Relaxed surfaces of Zn4Fe2O7 (P21/m)

Miller indices refer to the conventional cell with roughly a = 13.8 Å, b = 3.2 Å, c = 13.8 Å, beta = 120.0°. A slab's termination, or an adsorbate's site, needn't be the most stable one. Unless it was free, the lattice is the bulk crystal's, which may come from another functional.

A (100) slab (8 Fe, 28 O and 16 Zn atoms), relaxed in r2SCAN+U:
52
Lattice="6.5273 0 0 -0.0002 13.5637 0 0 0 24.1025" pbc="T T F"
O 0.815 13.27 7.137
O 4.079 13.27 7.137
Zn 2.447 0.517 7.284
Zn 5.711 0.517 7.284
O 2.448 2.081 8.516
O 5.711 2.081 8.516
Zn 0.815 12.074 8.707
Zn 4.079 12.074 8.707
O 2.447 11.2 9.143
O 5.71 11.2 9.143
Fe 0.816 1.878 9.439
Fe 4.08 1.878 9.439
O 0.816 0.157 10.118
O 4.08 0.157 10.118
Zn 2.447 10.673 10.906
Zn 5.711 10.673 10.906
O 0.814 2.873 11.098
O 4.078 2.873 11.098
O 0.816 6.518 11.525
O 4.079 6.518 11.525
Zn 0.816 4.666 11.926
Zn 4.08 4.666 11.926
Fe 0.816 13.296 11.913
Fe 4.08 13.296 11.913
O 0.814 11.419 11.954
O 4.078 11.419 11.954
O 2.449 9.155 12.149
O 5.713 9.155 12.149
Zn 2.447 2.345 12.176
Zn 5.711 2.345 12.176
Fe 2.447 7.278 12.19
Fe 5.711 7.278 12.19
O 2.448 0.492 12.577
O 5.711 0.492 12.577
O 2.449 4.137 13.004
O 5.712 4.137 13.004
Zn 0.816 9.901 13.196
Zn 4.08 9.901 13.196
O 2.447 6.853 13.984
O 5.711 6.853 13.984
Fe 2.447 5.132 14.663
Fe 5.711 5.132 14.663
O 0.816 9.374 14.96
O 4.08 9.374 14.96
Zn 2.448 8.5 15.395
Zn 5.712 8.5 15.395
O 0.815 4.929 15.587
O 4.079 4.929 15.587
Zn 0.816 6.494 16.818
Zn 4.079 6.494 16.818
O 2.448 7.304 16.965
O 5.711 7.304 16.965

A (001) slab (8 Fe, 28 O and 16 Zn atoms), relaxed in r2SCAN+U:
52
Lattice="6.5273 0 0 0.0003 13.5635 0 0 0 24.2363" pbc="T T F"
O 2.448 12.899 7.237
O 5.712 12.899 7.237
Zn 0.816 0.342 7.37
Zn 4.08 0.342 7.37
O 0.816 1.894 8.379
O 4.079 1.894 8.379
Fe 2.448 11.959 8.86
Fe 5.712 11.959 8.86
O 0.816 11.021 9.217
O 4.08 11.021 9.217
Zn 2.448 1.86 9.368
Zn 5.711 1.86 9.368
O 2.448 13.352 10.093
O 5.712 13.352 10.093
Zn 0.817 10.498 11.038
Zn 4.08 10.498 11.038
O 2.448 2.626 11.16
O 5.711 2.626 11.16
O 2.448 6.295 11.658
O 5.712 6.295 11.658
Fe 2.447 13.13 11.919
Fe 5.711 13.13 11.919
O 2.449 11.197 12.012
O 5.713 11.197 12.012
Zn 2.448 4.401 12.08
Zn 5.711 4.401 12.08
Zn 0.816 2.152 12.156
Zn 4.079 2.152 12.156
O 0.815 8.92 12.224
O 4.078 8.92 12.224
Fe 0.816 6.987 12.317
Fe 4.08 6.987 12.317
O 0.815 0.259 12.579
O 4.079 0.259 12.579
O 0.816 3.927 13.076
O 4.079 3.927 13.076
Zn 2.447 9.619 13.198
Zn 5.711 9.619 13.198
O 0.816 6.765 14.144
O 4.08 6.765 14.144
Zn 0.816 4.694 14.868
Zn 4.08 4.694 14.868
O 2.447 9.096 15.019
O 5.711 9.096 15.019
Fe 0.816 8.158 15.377
Fe 4.079 8.158 15.377
O 2.448 4.659 15.858
O 5.711 4.659 15.858
Zn 2.448 6.211 16.867
Zn 5.711 6.211 16.867
O 0.816 7.218 17
O 4.079 7.218 17

A (10-1) slab (8 Fe, 28 O and 16 Zn atoms), relaxed in r2SCAN+U:
52
Lattice="6.5273 0 0 -0.0005 13.7901 0 0 0 23.9534" pbc="T T F"
O 2.447 6.414 7.164
O 5.71 6.414 7.164
Zn 0.815 7.331 7.307
Zn 4.079 7.331 7.307
O 0.815 8.876 8.452
O 4.078 8.876 8.452
Fe 2.447 5.454 8.853
Fe 5.711 5.454 8.853
O 0.815 4.548 9.127
O 4.079 4.548 9.127
Fe 2.446 8.712 9.448
Fe 5.71 8.712 9.448
O 2.447 6.931 9.975
O 5.711 6.931 9.975
Zn 0.816 3.971 10.986
Zn 4.079 3.971 10.986
O 2.449 9.691 11.045
O 5.712 9.691 11.045
O 2.447 13.318 11.318
O 5.71 13.318 11.318
Zn 2.447 11.527 11.727
Zn 5.711 11.527 11.727
Zn 0.815 0.34 11.884
Zn 4.079 0.34 11.884
O 2.448 4.605 11.88
O 5.711 4.605 11.88
O 0.816 2.29 12.073
O 4.079 2.29 12.073
Zn 2.448 6.555 12.07
Zn 5.712 6.555 12.07
Zn 0.816 9.158 12.227
Zn 4.079 9.158 12.227
O 0.816 7.367 12.636
O 4.08 7.367 12.636
O 0.814 10.994 12.909
O 4.078 10.994 12.909
Zn 2.448 2.924 12.968
Zn 5.711 2.924 12.968
O 0.816 13.754 13.979
O 4.08 13.754 13.979
Fe 0.817 11.973 14.506
Fe 4.08 11.973 14.506
O 2.448 2.347 14.827
O 5.712 2.347 14.827
Fe 0.816 1.441 15.1
Fe 4.08 1.441 15.1
O 2.448 11.809 15.502
O 5.712 11.809 15.502
Zn 2.448 13.354 16.646
Zn 5.712 13.354 16.646
O 0.817 0.481 16.79
O 4.08 0.481 16.79

A (201) slab (24 Fe, 84 O and 48 Zn atoms), relaxed in r2SCAN+U:
156
Lattice="6.5273 0 0 -0.0001 35.7129 0 0 0 30.7667" pbc="T T F"
Zn 2.447 32.641 7.367
Zn 5.71 32.641 7.367
O 0.815 31.828 7.496
O 4.078 31.828 7.496
O 2.448 34.529 8
O 5.711 34.529 8
Fe 0.816 34.642 8.939
Fe 4.08 34.642 8.939
O 2.447 6.704 9.1
O 5.711 6.704 9.1
O 0.816 3.983 9.323
O 4.079 3.983 9.323
Zn 0.814 31.221 9.374
Zn 4.077 31.221 9.374
Fe 2.447 4.921 9.684
Fe 5.711 4.921 9.684
Zn 0.815 7.363 9.874
Zn 4.079 7.363 9.874
O 2.446 30.543 10.075
O 5.709 30.543 10.075
O 0.815 0.419 10.173
O 4.078 0.419 10.173
O 0.815 33.246 10.152
O 4.079 33.246 10.152
Zn 0.816 2.385 10.343
Zn 4.08 2.385 10.343
Zn 2.447 0.285 11.368
Zn 5.711 0.285 11.368
O 2.449 2.254 11.535
O 5.712 2.254 11.535
O 2.447 5.135 11.532
O 5.711 5.135 11.532
O 0.815 7.842 11.663
O 4.079 7.842 11.663
Zn 2.449 19.854 11.888
Zn 5.712 19.854 11.888
Zn 2.45 30.634 11.913
Zn 5.714 30.634 11.913
O 0.817 19.042 12.021
O 4.081 19.042 12.021
Fe 0.817 33.442 11.986
Fe 4.081 33.442 11.986
Zn 2.447 7.163 12.382
Zn 5.711 7.163 12.382
O 2.448 34.381 12.357
O 5.712 34.381 12.357
O 2.449 21.741 12.525
O 5.713 21.741 12.525
O 0.817 31.687 12.652
O 4.08 31.687 12.652
Fe 2.447 3.76 12.754
Fe 5.71 3.76 12.754
Fe 0.817 21.854 13.463
Fe 4.081 21.854 13.463
O 2.444 29.611 13.588
O 5.708 29.611 13.588
O 0.815 3.843 13.707
O 4.079 3.843 13.707
Zn 0.816 18.435 13.898
Zn 4.08 18.435 13.898
O 0.814 26.918 13.878
O 4.077 26.918 13.878
O 2.447 6.55 14.234
O 5.711 6.55 14.234
Fe 2.445 27.855 14.253
Fe 5.709 27.855 14.253
Zn 0.811 30.664 14.327
Zn 4.074 30.664 14.327
O 2.448 17.759 14.601
O 5.712 17.759 14.601
Zn 0.816 5.534 14.66
Zn 4.079 5.534 14.66
O 0.818 20.46 14.679
O 4.081 20.46 14.679
O 0.815 23.341 14.698
O 4.079 23.341 14.698
Zn 0.816 25.307 14.878
Zn 4.079 25.307 14.878
Zn 2.448 23.198 15.889
Zn 5.711 23.198 15.889
Zn 2.448 7.258 16.107
Zn 5.712 7.258 16.107
O 2.448 25.164 16.068
O 5.712 25.164 16.068
O 2.446 28.045 16.088
O 5.709 28.045 16.088
O 0.815 30.746 16.165
O 4.079 30.746 16.165
Zn 2.453 17.841 16.439
Zn 5.716 17.841 16.439
O 0.816 6.242 16.533
O 4.08 6.242 16.533
Fe 0.818 20.65 16.514
Fe 4.082 20.65 16.514
O 2.45 21.587 16.889
O 5.713 21.587 16.889
Zn 2.447 30.07 16.868
Zn 5.711 30.07 16.868
O 2.448 8.949 17.06
O 5.712 8.949 17.06
O 0.819 18.894 17.179
O 4.083 18.894 17.179
Fe 2.446 26.651 17.304
Fe 5.71 26.651 17.304
Fe 0.817 9.032 18.013
Fe 4.08 9.032 18.013
O 2.447 16.818 18.114
O 5.71 16.818 18.114
O 0.814 26.764 18.242
O 4.078 26.764 18.242
Zn 0.816 5.629 18.384
Zn 4.08 5.629 18.384
O 0.815 14.123 18.409
O 4.079 14.123 18.409
O 2.446 29.462 18.746
O 5.71 29.462 18.746
Fe 2.446 15.062 18.78
Fe 5.71 15.062 18.78
Zn 0.813 17.871 18.853
Zn 4.077 17.871 18.853
Zn 0.815 28.651 18.878
Zn 4.078 28.651 18.878
O 2.448 4.95 19.104
O 5.712 4.95 19.104
O 0.816 7.656 19.235
O 4.08 7.656 19.235
O 0.815 10.538 19.232
O 4.078 10.538 19.232
Zn 0.817 12.507 19.399
Zn 4.08 12.507 19.399
Zn 2.447 10.407 20.424
Zn 5.711 10.407 20.424
O 2.449 12.373 20.593
O 5.713 12.373 20.593
O 2.448 15.259 20.615
O 5.712 15.259 20.615
O 0.818 17.962 20.692
O 4.081 17.962 20.692
Zn 2.448 5.428 20.892
Zn 5.712 5.428 20.892
Fe 0.816 7.87 21.083
Fe 4.08 7.87 21.083
O 2.448 8.808 21.443
O 5.711 8.808 21.443
Zn 2.45 17.284 21.393
Zn 5.713 17.284 21.393
O 0.816 6.088 21.667
O 4.08 6.088 21.667
Fe 2.447 13.863 21.827
Fe 5.711 13.863 21.827
O 0.816 13.976 22.767
O 4.079 13.976 22.767
O 2.449 16.677 23.271
O 5.712 16.677 23.271
Zn 0.817 15.864 23.4
Zn 4.08 15.864 23.4

A (30-1) slab (24 Fe, 84 O and 48 Zn atoms), relaxed in r2SCAN+U:
156
Lattice="6.5273 0 0 -0.001 36.1443 0 0 0 30.3317" pbc="T T F"
O 0.816 3.286 7.041
O 4.08 3.286 7.041
Zn 2.448 4.002 7.447
Zn 5.712 4.002 7.447
Zn 0.815 1.641 8.134
Zn 4.079 1.641 8.134
O 2.447 0.674 8.259
O 5.711 0.674 8.259
O 0.815 31.596 8.97
O 4.078 31.596 8.97
O 2.449 5.078 9.122
O 5.712 5.078 9.122
Zn 0.815 29.676 9.088
Zn 4.079 29.676 9.088
O 2.447 28.889 9.577
O 5.711 28.889 9.577
Zn 2.446 35.737 9.748
Zn 5.71 35.737 9.748
Fe 2.446 32.115 9.834
Fe 5.71 32.115 9.834
Fe 0.817 4.583 9.928
Fe 4.081 4.583 9.928
O 0.816 2.735 10.006
O 4.08 2.735 10.006
O 2.448 33.897 10.417
O 5.712 33.897 10.417
O 0.813 36.099 10.984
O 4.077 36.099 10.984
O 2.447 31.102 11.39
O 5.711 31.102 11.39
O 0.815 16.103 11.509
O 4.079 16.103 11.509
Fe 2.447 29.25 11.486
Fe 5.711 29.25 11.486
Fe 0.816 1.741 11.559
Fe 4.08 1.741 11.559
Zn 0.815 34.257 11.662
Zn 4.079 34.257 11.662
O 0.815 4.98 11.823
O 4.079 4.98 11.823
Zn 2.447 16.819 11.918
Zn 5.711 16.819 11.918
O 0.815 28.736 12.28
O 4.079 28.736 12.28
O 2.448 2.243 12.437
O 5.711 2.243 12.437
Zn 0.815 14.456 12.597
Zn 4.078 14.456 12.597
Zn 2.447 4.124 12.664
Zn 5.711 4.124 12.664
O 2.446 13.488 12.722
O 5.71 13.488 12.722
O 0.815 33.158 13.134
O 4.079 33.158 13.134
Zn 0.817 6.398 13.195
Zn 4.08 6.398 13.195
Zn 2.447 32.171 13.231
Zn 5.711 32.171 13.231
O 0.816 8.28 13.429
O 4.079 8.28 13.429
O 2.447 17.893 13.593
O 5.711 17.893 13.593
O 2.449 5.544 14.039
O 5.713 5.544 14.039
Zn 0.815 29.496 14.072
Zn 4.079 29.496 14.072
Zn 2.447 12.408 14.212
Zn 5.711 12.408 14.212
Fe 2.447 8.779 14.307
Fe 5.711 8.779 14.307
O 2.447 30.559 14.344
O 5.711 30.559 14.344
Fe 0.816 17.397 14.399
Fe 4.08 17.397 14.399
O 0.816 15.549 14.471
O 4.079 15.549 14.471
O 2.449 10.565 14.885
O 5.713 10.565 14.885
O 0.814 12.768 15.447
O 4.078 12.768 15.447
Fe 2.447 5.936 15.933
Fe 5.711 5.936 15.933
O 2.447 7.785 15.86
O 5.711 7.785 15.86
Fe 0.816 14.555 16.025
Fe 4.079 14.555 16.025
O 0.815 28.919 15.988
O 4.079 28.919 15.988
Zn 0.816 10.926 16.119
Zn 4.079 10.926 16.119
O 0.814 17.79 16.293
O 4.078 17.79 16.293
Zn 2.447 29.982 16.26
Zn 5.71 29.982 16.26
O 0.815 5.44 16.738
O 4.079 5.44 16.738
O 2.447 15.054 16.903
O 5.711 15.054 16.903
Zn 2.446 16.936 17.137
Zn 5.71 16.936 17.137
Zn 0.815 27.307 17.101
Zn 4.078 27.307 17.101
O 2.447 26.32 17.198
O 5.71 26.32 17.198
O 0.817 9.845 17.61
O 4.08 9.845 17.61
Zn 2.448 8.877 17.734
Zn 5.712 8.877 17.734
Zn 0.816 19.209 17.668
Zn 4.079 19.209 17.668
O 0.815 21.091 17.895
O 4.079 21.091 17.895
O 2.446 30.742 18.051
O 5.71 30.742 18.051
Zn 0.816 6.515 18.414
Zn 4.08 6.515 18.414
O 2.448 18.354 18.509
O 5.712 18.354 18.509
Zn 2.447 25.221 18.67
Zn 5.711 25.221 18.67
O 2.448 7.23 18.823
O 5.711 7.23 18.823
Fe 2.447 21.593 18.772
Fe 5.71 21.593 18.772
Fe 0.815 30.228 18.846
Fe 4.078 30.228 18.846
O 0.815 28.376 18.941
O 4.079 28.376 18.941
O 2.449 23.379 19.347
O 5.712 23.379 19.347
O 0.814 25.58 19.915
O 4.078 25.58 19.915
O 2.447 20.598 20.326
O 5.71 20.598 20.326
Fe 2.446 18.75 20.404
Fe 5.709 18.75 20.404
Fe 0.816 27.363 20.497
Fe 4.08 27.363 20.497
Zn 0.816 23.741 20.583
Zn 4.079 23.741 20.583
O 0.815 30.589 20.755
O 4.079 30.589 20.755
O 0.814 18.255 21.209
O 4.078 18.255 21.209
Zn 2.447 29.802 21.244
Zn 5.711 29.802 21.244
O 2.447 27.882 21.362
O 5.711 27.882 21.362
O 0.816 22.659 22.073
O 4.079 22.659 22.073
Zn 2.448 21.692 22.198
Zn 5.711 21.692 22.198
Zn 0.815 19.331 22.885
Zn 4.079 19.331 22.885
O 2.447 20.048 23.291
O 5.71 20.048 23.291

A (10-3) slab (24 Fe, 84 O and 48 Zn atoms), relaxed in r2SCAN+U:
156
Lattice="6.5273 0 0 -0.0012 36.1437 0 0 0 30.8263" pbc="T T F"
Zn 2.448 7.337 7.416
Zn 5.711 7.337 7.416
O 0.816 6.339 7.616
O 4.08 6.339 7.616
O 2.448 9.133 7.861
O 5.712 9.133 7.861
Zn 0.816 9.429 8.808
Zn 4.08 9.429 8.808
O 2.447 17.06 9.204
O 5.711 17.06 9.204
Fe 0.816 5.982 9.458
Fe 4.079 5.982 9.458
O 0.816 14.365 9.489
O 4.079 14.365 9.489
Fe 2.448 15.235 9.865
Fe 5.711 15.235 9.865
Zn 0.816 17.67 9.902
Zn 4.079 17.67 9.902
O 2.448 5.212 10.105
O 5.711 5.212 10.105
O 0.816 7.702 10.165
O 4.08 7.702 10.165
O 0.816 10.74 10.251
O 4.08 10.74 10.251
Zn 0.816 12.724 10.534
Zn 4.08 12.724 10.534
Zn 2.448 10.632 11.349
Zn 5.712 10.632 11.349
O 2.448 12.613 11.624
O 5.712 12.613 11.624
O 2.447 15.62 11.679
O 5.711 15.62 11.679
O 0.815 18.09 11.779
O 4.079 18.09 11.779
Zn 2.446 30.647 11.91
Zn 5.709 30.647 11.91
Zn 2.447 5.322 11.998
Zn 5.711 5.322 11.998
Fe 0.817 8.101 11.96
Fe 4.081 8.101 11.96
O 0.814 29.651 12.113
O 4.078 29.651 12.113
O 2.446 32.446 12.347
O 5.71 32.446 12.347
O 2.448 8.97 12.357
O 5.712 8.97 12.357
Fe 2.447 17.319 12.43
Fe 5.71 17.319 12.43
O 0.815 6.303 12.685
O 4.079 6.303 12.685
Zn 2.448 13.979 13.031
Zn 5.712 13.979 13.031
Zn 0.814 32.745 13.292
Zn 4.078 32.745 13.292
O 2.449 4.224 13.643
O 5.713 4.224 13.643
O 0.816 1.556 13.984
O 4.079 1.556 13.984
O 0.816 14.232 13.988
O 4.08 14.232 13.988
Fe 0.814 29.303 13.958
Fe 4.078 29.303 13.958
Zn 0.817 5.209 14.327
Zn 4.081 5.209 14.327
O 2.449 17.033 14.282
O 5.712 17.033 14.282
Fe 2.447 2.431 14.372
Fe 5.711 2.431 14.372
O 2.446 28.536 14.606
O 5.709 28.536 14.606
O 0.814 31.027 14.658
O 4.078 31.027 14.658
O 0.814 34.067 14.725
O 4.078 34.067 14.725
Zn 0.816 15.862 14.838
Zn 4.079 15.862 14.838
Zn 0.815 36.049 15.005
Zn 4.078 36.049 15.005
Zn 2.446 33.951 15.821
Zn 5.71 33.951 15.821
Zn 2.447 17.994 15.988
Zn 5.71 17.994 15.988
O 2.447 35.932 16.102
O 5.71 35.932 16.102
O 2.448 2.829 16.169
O 5.712 2.829 16.169
O 0.817 5.32 16.22
O 4.08 5.32 16.22
O 0.814 16.823 16.544
O 4.077 16.823 16.544
Zn 2.445 28.647 16.499
Zn 5.709 28.647 16.499
Fe 0.815 31.425 16.454
Fe 4.079 31.425 16.454
O 2.446 19.624 16.838
O 5.709 19.624 16.838
O 2.446 32.3 16.842
O 5.71 32.3 16.842
Fe 2.448 4.553 16.868
Fe 5.712 4.553 16.868
O 0.813 29.632 17.184
O 4.077 29.632 17.184
Zn 2.448 1.111 17.534
Zn 5.712 1.111 17.534
Zn 0.814 19.877 17.795
Zn 4.078 19.877 17.795
O 2.447 27.553 18.141
O 5.711 27.553 18.141
Fe 0.815 16.537 18.396
Fe 4.079 16.537 18.396
O 0.816 1.41 18.48
O 4.08 1.41 18.48
O 0.814 24.886 18.47
O 4.077 24.886 18.47
O 2.448 4.205 18.713
O 5.712 4.205 18.713
Zn 0.815 28.534 18.829
Zn 4.078 28.534 18.829
Zn 0.816 3.209 18.916
Zn 4.08 3.209 18.916
Fe 2.445 25.755 18.866
Fe 5.709 25.755 18.866
O 2.447 15.766 19.047
O 5.711 15.766 19.047
O 0.815 18.236 19.147
O 4.078 18.236 19.147
O 0.814 21.243 19.202
O 4.078 21.243 19.202
Zn 0.814 23.224 19.478
Zn 4.078 23.224 19.478
Zn 2.446 21.132 20.293
Zn 5.71 21.132 20.293
O 2.446 23.116 20.576
O 5.71 23.116 20.576
O 2.446 26.154 20.661
O 5.71 26.154 20.661
O 0.815 28.644 20.721
O 4.078 28.644 20.721
Zn 2.447 16.186 20.925
Zn 5.71 16.186 20.925
Fe 0.815 18.621 20.962
Fe 4.078 18.621 20.962
O 2.446 19.491 21.338
O 5.71 19.491 21.338
Fe 2.446 27.874 21.369
Fe 5.71 27.874 21.369
O 0.815 16.796 21.622
O 4.078 16.796 21.622
Zn 2.446 24.427 22.018
Zn 5.71 24.427 22.018
O 0.814 24.723 22.965
O 4.078 24.723 22.965
O 2.446 27.517 23.211
O 5.71 27.517 23.211
Zn 0.814 26.519 23.41
Zn 4.078 26.519 23.41

A (101) slab (16 Fe, 56 O and 32 Zn atoms), relaxed in r2SCAN+U:
104
Lattice="6.5273 0 0 0.0001 23.3606 0 0 0 26.8789" pbc="T T F"
O 2.448 4.934 7.221
O 5.712 4.934 7.221
Zn 2.448 18.36 7.408
Zn 5.712 18.36 7.408
O 0.816 17.586 7.69
O 4.08 17.586 7.69
O 2.448 20.334 7.667
O 5.712 20.334 7.667
Zn 0.816 5.732 7.851
Zn 4.08 5.732 7.851
O 0.817 2.306 7.968
O 4.08 2.306 7.968
Fe 2.448 3.297 8.139
Fe 5.712 3.297 8.139
Fe 0.817 20.628 8.566
Fe 4.081 20.628 8.566
Zn 0.817 0.931 9.273
Zn 4.081 0.931 9.273
O 0.816 6.549 9.512
O 4.08 6.549 9.512
O 0.815 22.33 9.487
O 4.079 22.33 9.487
Zn 0.816 17.355 9.651
Zn 4.079 17.355 9.651
O 2.448 3.866 9.91
O 5.711 3.866 9.91
O 0.816 19.492 10.025
O 4.08 19.492 10.025
Zn 2.448 6.021 10.349
Zn 5.711 6.021 10.349
O 2.449 1.034 10.468
O 5.713 1.034 10.468
O 2.448 16.828 10.471
O 5.711 16.828 10.471
Zn 2.448 22.431 10.684
Zn 5.711 22.431 10.684
Fe 2.447 2.748 11.371
Fe 5.711 2.748 11.371
Fe 0.817 20.041 11.786
Fe 4.08 20.041 11.786
O 2.448 21.035 11.967
O 5.712 21.035 11.967
O 0.816 3.011 12.29
O 4.079 3.011 12.29
O 2.448 5.769 12.282
O 5.711 5.769 12.282
Zn 2.447 17.271 12.258
Zn 5.711 17.271 12.258
O 0.814 18.447 12.78
O 4.078 18.447 12.78
Zn 0.816 4.854 12.898
Zn 4.079 4.854 12.898
Zn 2.448 6.826 13.981
Zn 5.711 6.826 13.981
O 2.449 16.593 14.099
O 5.713 16.593 14.099
O 0.816 5.911 14.597
O 4.079 5.911 14.597
O 2.448 8.669 14.589
O 5.711 8.669 14.589
Zn 0.816 17.77 14.621
Zn 4.08 17.77 14.621
O 0.816 14.006 14.912
O 4.079 14.006 14.912
Fe 2.447 15 15.093
Fe 5.711 15 15.093
Fe 0.816 8.933 15.508
Fe 4.08 8.933 15.508
Zn 0.816 12.61 16.195
Zn 4.079 12.61 16.195
O 0.814 10.646 16.411
O 4.078 10.646 16.411
O 0.816 18.213 16.408
O 4.08 18.213 16.408
Zn 0.816 5.66 16.53
Zn 4.079 5.66 16.53
O 2.447 15.549 16.853
O 5.711 15.549 16.853
O 0.816 7.815 16.968
O 4.079 7.815 16.968
Zn 2.448 17.686 17.228
Zn 5.711 17.686 17.228
O 2.448 5.131 17.366
O 5.711 5.131 17.366
O 2.448 12.711 17.392
O 5.712 12.711 17.392
Zn 2.446 10.749 17.606
Zn 5.71 10.749 17.606
Fe 2.447 14.413 18.312
Fe 5.71 14.413 18.312
Fe 0.815 8.383 18.739
Fe 4.079 8.383 18.739
O 2.447 9.374 18.911
O 5.711 9.374 18.911
Zn 2.447 5.948 19.027
Zn 5.711 5.948 19.027
O 0.815 14.707 19.212
O 4.079 14.707 19.212
O 2.447 17.455 19.189
O 5.711 17.455 19.189
Zn 0.815 16.681 19.471
Zn 4.079 16.681 19.471
O 0.815 6.746 19.657
O 4.079 6.746 19.657

A (102) slab (24 Fe, 84 O and 48 Zn atoms), relaxed in r2SCAN+U:
156
Lattice="6.5273 0 0 0.0005 35.7127 0 0 0 30.5372" pbc="T T F"
O 2.447 2.972 7.092
O 5.711 2.972 7.092
Zn 0.816 3.875 7.561
Zn 4.079 3.875 7.561
O 0.816 0.535 8.324
O 4.079 0.535 8.324
Fe 2.447 1.54 8.304
Fe 5.711 1.54 8.304
O 0.816 4.994 9.036
O 4.079 4.994 9.036
O 2.446 30.963 9.056
O 5.71 30.963 9.056
Zn 2.446 28.976 9.185
Zn 5.71 28.976 9.185
O 0.814 28.275 9.614
O 4.078 28.275 9.614
O 2.447 2.435 9.935
O 5.711 2.435 9.935
Fe 0.815 31.423 9.883
Fe 4.078 31.423 9.883
Zn 0.816 35.152 9.871
Zn 4.08 35.152 9.871
Zn 2.447 4.633 9.959
Zn 5.711 4.633 9.959
O 0.813 33.269 10.459
O 4.077 33.269 10.459
O 2.448 35.482 11.024
O 5.712 35.482 11.024
O 0.814 30.593 11.535
O 4.078 30.593 11.535
Fe 2.446 1.623 11.586
Fe 5.71 1.623 11.586
O 2.448 15.752 11.591
O 5.711 15.752 11.591
Zn 0.814 28.426 11.583
Zn 4.078 28.426 11.583
Zn 2.446 33.598 11.615
Zn 5.709 33.598 11.615
O 2.447 4.756 11.904
O 5.711 4.756 11.904
Zn 0.816 16.658 12.051
Zn 4.08 16.658 12.051
O 0.815 2.054 12.439
O 4.078 2.054 12.439
O 2.446 28.067 12.489
O 5.71 28.067 12.489
Zn 0.816 3.979 12.686
Zn 4.079 3.979 12.686
O 0.816 13.325 12.844
O 4.08 13.325 12.844
Fe 2.448 14.329 12.813
Fe 5.712 14.329 12.813
O 2.446 32.479 13.145
O 5.709 32.479 13.145
Fe 0.814 31.47 13.158
Fe 4.078 31.47 13.158
Zn 2.448 6.123 13.371
Zn 5.711 6.123 13.371
O 0.816 17.788 13.518
O 4.08 17.788 13.518
O 2.448 8.05 13.599
O 5.712 8.05 13.599
O 0.816 5.342 14.15
O 4.08 5.342 14.15
Zn 2.446 28.845 14.157
Zn 5.709 28.845 14.157
Fe 0.817 8.492 14.449
Fe 4.08 8.492 14.449
Zn 0.817 12.227 14.389
Zn 4.08 12.227 14.389
O 2.448 15.239 14.437
O 5.711 15.239 14.437
Zn 2.448 17.437 14.442
Zn 5.711 17.437 14.442
O 0.813 30.099 14.442
O 4.076 30.099 14.442
O 0.815 10.349 14.998
O 4.078 10.349 14.998
O 2.449 12.572 15.54
O 5.713 12.572 15.54
Zn 0.816 5.484 16.095
Zn 4.08 5.484 16.095
O 0.816 7.682 16.101
O 4.08 7.682 16.101
Zn 2.447 10.694 16.148
Zn 5.711 10.694 16.148
Fe 2.447 14.43 16.088
Fe 5.711 14.43 16.088
O 2.451 28.534 16.095
O 5.715 28.534 16.095
O 2.448 17.579 16.388
O 5.712 17.579 16.388
Zn 0.818 29.789 16.38
Zn 4.082 29.789 16.38
O 0.816 14.871 16.938
O 4.079 14.871 16.938
O 2.448 5.133 17.019
O 5.711 5.133 17.019
Zn 0.816 16.798 17.167
Zn 4.08 16.798 17.167
O 0.818 26.154 17.393
O 4.082 26.154 17.393
Fe 2.45 27.164 17.379
Fe 5.713 27.164 17.379
Fe 0.816 8.592 17.724
Fe 4.079 8.592 17.724
O 2.448 9.596 17.694
O 5.711 9.596 17.694
Zn 2.448 18.942 17.851
Zn 5.712 18.942 17.851
O 0.818 30.566 18.048
O 4.082 30.566 18.048
O 2.449 20.867 18.098
O 5.713 20.867 18.098
Zn 2.448 6.263 18.487
Zn 5.712 6.263 18.487
O 0.816 18.165 18.633
O 4.08 18.165 18.633
O 0.816 7.169 18.946
O 4.08 7.169 18.946
Zn 0.819 25.036 18.922
Zn 4.082 25.036 18.922
Fe 0.817 21.299 18.951
Fe 4.081 21.299 18.951
O 2.45 28.041 19.002
O 5.713 28.041 19.002
Zn 2.45 30.207 18.955
Zn 5.714 30.207 18.955
O 0.816 23.152 19.514
O 4.08 23.152 19.514
O 2.451 25.364 20.078
O 5.715 25.364 20.078
Zn 0.816 18.288 20.579
Zn 4.08 18.288 20.579
O 0.817 20.486 20.602
O 4.08 20.486 20.602
Zn 2.448 23.481 20.666
Zn 5.712 23.481 20.666
Fe 2.449 27.211 20.654
Fe 5.713 27.211 20.654
O 2.45 30.359 20.923
O 5.714 30.359 20.923
Zn 0.818 29.658 21.353
Zn 4.082 29.658 21.353
O 2.448 17.927 21.501
O 5.712 17.927 21.501
O 0.818 27.671 21.481
O 4.081 27.671 21.481
Fe 0.816 21.381 22.233
Fe 4.08 21.381 22.233
O 2.448 22.386 22.214
O 5.712 22.386 22.214
Zn 2.448 19.046 22.976
Zn 5.712 19.046 22.976
O 0.816 19.949 23.445
O 4.08 19.949 23.445
